Relaxed structures: P63/mmc Zn(0001) on Pm-3m MgAu(111)

3 cells of Zn(0001) on 1 of MgAu(111), with [01-10] along [10-1]; the film is strained by +1.1% and +1.1% in the plane and −2.7% along its normal. The learned potential PET-MAD placed the film on the substrate, for up to three pairs of terminations. DFT then relaxed up to 6 Å on each side of the interface, with the rest of the substrate held and the rest of the film rigid, and the same atoms of each slab alone.

The interface (7 Au, 7 Mg and 15 Zn atoms), relaxed in r2SCAN+rVV10:
29
Lattice="4.6009 0 0 -2.3004 3.9845 0 0 0 38.4" pbc="T T F"
Mg -0.001 2.656 7.671
Au 2.303 1.327 8.533
Mg 2.3 3.984 9.422
Au -0.002 2.655 10.463
Mg 2.301 1.327 11.344
Au 2.299 3.983 12.276
Mg 0 2.656 13.236
Au 2.3 1.328 14.175
Mg -2.288 3.972 15.134
Au 0.038 2.625 16.052
Mg 2.312 1.31 16.939
Au 4.574 0.001 17.957
Mg -0.019 2.65 18.918
Au 2.279 1.318 19.602
Zn -0.716 1.313 21.668
Zn 1.487 2.695 21.686
Zn -0.82 3.909 21.652
Zn -0.001 0.016 23.921
Zn 2.302 1.342 23.978
Zn 0.011 2.663 23.963
Zn 1.532 0.004 26.209
Zn -0.769 1.332 26.209
Zn 1.532 2.661 26.209
Zn 0 0.004 28.463
Zn 2.3 1.332 28.463
Zn 0 2.66 28.463
Zn 1.53 0.008 30.803
Zn -0.77 1.336 30.803
Zn 1.53 2.664 30.803

The slab of Pm-3m MgAu(111) alone (7 Au and 7 Mg atoms), relaxed in r2SCAN+rVV10:
14
Lattice="4.6009 0 0 -2.3004 3.9845 0 0 0 25.6" pbc="T T F"
Mg -0.001 2.656 6.872
Au 2.303 1.327 7.735
Mg 2.3 3.984 8.623
Au -0.002 2.655 9.664
Mg 2.301 1.327 10.545
Au 2.299 3.983 11.477
Mg 0 2.656 12.438
Au 2.3 1.328 13.377
Mg -2.272 3.968 14.36
Au 0.046 2.629 15.281
Mg 2.323 1.315 16.111
Au 0 0 17.228
Mg 0.017 2.646 18.206
Au 2.324 1.314 18.707

The strained slab of P63/mmc Zn(0001) alone (15 Zn atoms), relaxed in r2SCAN+rVV10:
15
Lattice="4.6009 0 0 -2.3004 3.9845 0 0 0 22.4" pbc="T T F"
Zn 3.82 1.317 6.608
Zn 1.519 2.645 6.608
Zn -0.781 3.974 6.608
Zn 2.289 1.313 8.949
Zn -0.011 2.641 8.949
Zn 2.289 3.97 8.949
Zn 3.821 1.313 11.197
Zn 1.521 2.641 11.197
Zn -0.78 3.969 11.197
Zn 2.289 1.313 13.451
Zn -0.012 2.641 13.451
Zn 2.289 3.969 13.451
Zn 3.82 1.317 15.792
Zn 1.519 2.645 15.792
Zn -0.781 3.973 15.792

The interface (7 Au, 7 Mg and 15 Zn atoms), relaxed in r2SCAN+rVV10:
29
Lattice="4.6009 0 0 -2.3004 3.9845 0 0 0 38.4" pbc="T T F"
Au 2.302 1.326 7.532
Mg -2.299 3.984 8.149
Au 0 2.657 9.005
Mg 2.301 1.328 10.137
Au -2.3 3.984 11.013
Mg 0.001 2.656 11.911
Au 2.3 1.328 12.885
Mg 0 0 13.824
Au -0.017 2.668 14.778
Mg 2.273 1.346 15.668
Au 4.568 0.024 16.644
Mg -0.03 2.677 17.555
Au 2.256 1.355 18.445
Mg 4.58 0.018 19.412
Zn 1.91 1.577 21.09
Zn -0.448 2.953 21.733
Zn 4.138 0.322 22.007
Zn 2.525 0.352 24.057
Zn 0.28 1.693 24.106
Zn 2.57 2.97 24.119
Zn 4.089 0.329 26.375
Zn 1.789 1.657 26.375
Zn -0.512 2.985 26.375
Zn 2.557 0.329 28.628
Zn 0.257 1.657 28.628
Zn 2.557 2.985 28.628
Zn 4.088 0.333 30.969
Zn 1.787 1.661 30.969
Zn -0.513 2.989 30.969

The slab of Pm-3m MgAu(111) alone (7 Au and 7 Mg atoms), relaxed in r2SCAN+rVV10:
14
Lattice="4.6009 0 0 -2.3004 3.9845 0 0 0 25.6" pbc="T T F"
Au 2.302 1.326 6.874
Mg -2.299 3.984 7.49
Au 0 2.657 8.347
Mg 2.301 1.328 9.479
Au -2.3 3.984 10.355
Mg 0.001 2.656 11.253
Au 2.3 1.328 12.227
Mg 0 0 13.166
Au -0.032 2.675 14.169
Mg 2.287 1.336 15.062
Au 4.598 0.002 15.938
Mg -0.032 2.676 16.987
Au 2.242 1.363 17.87
Mg 4.577 0.015 18.737
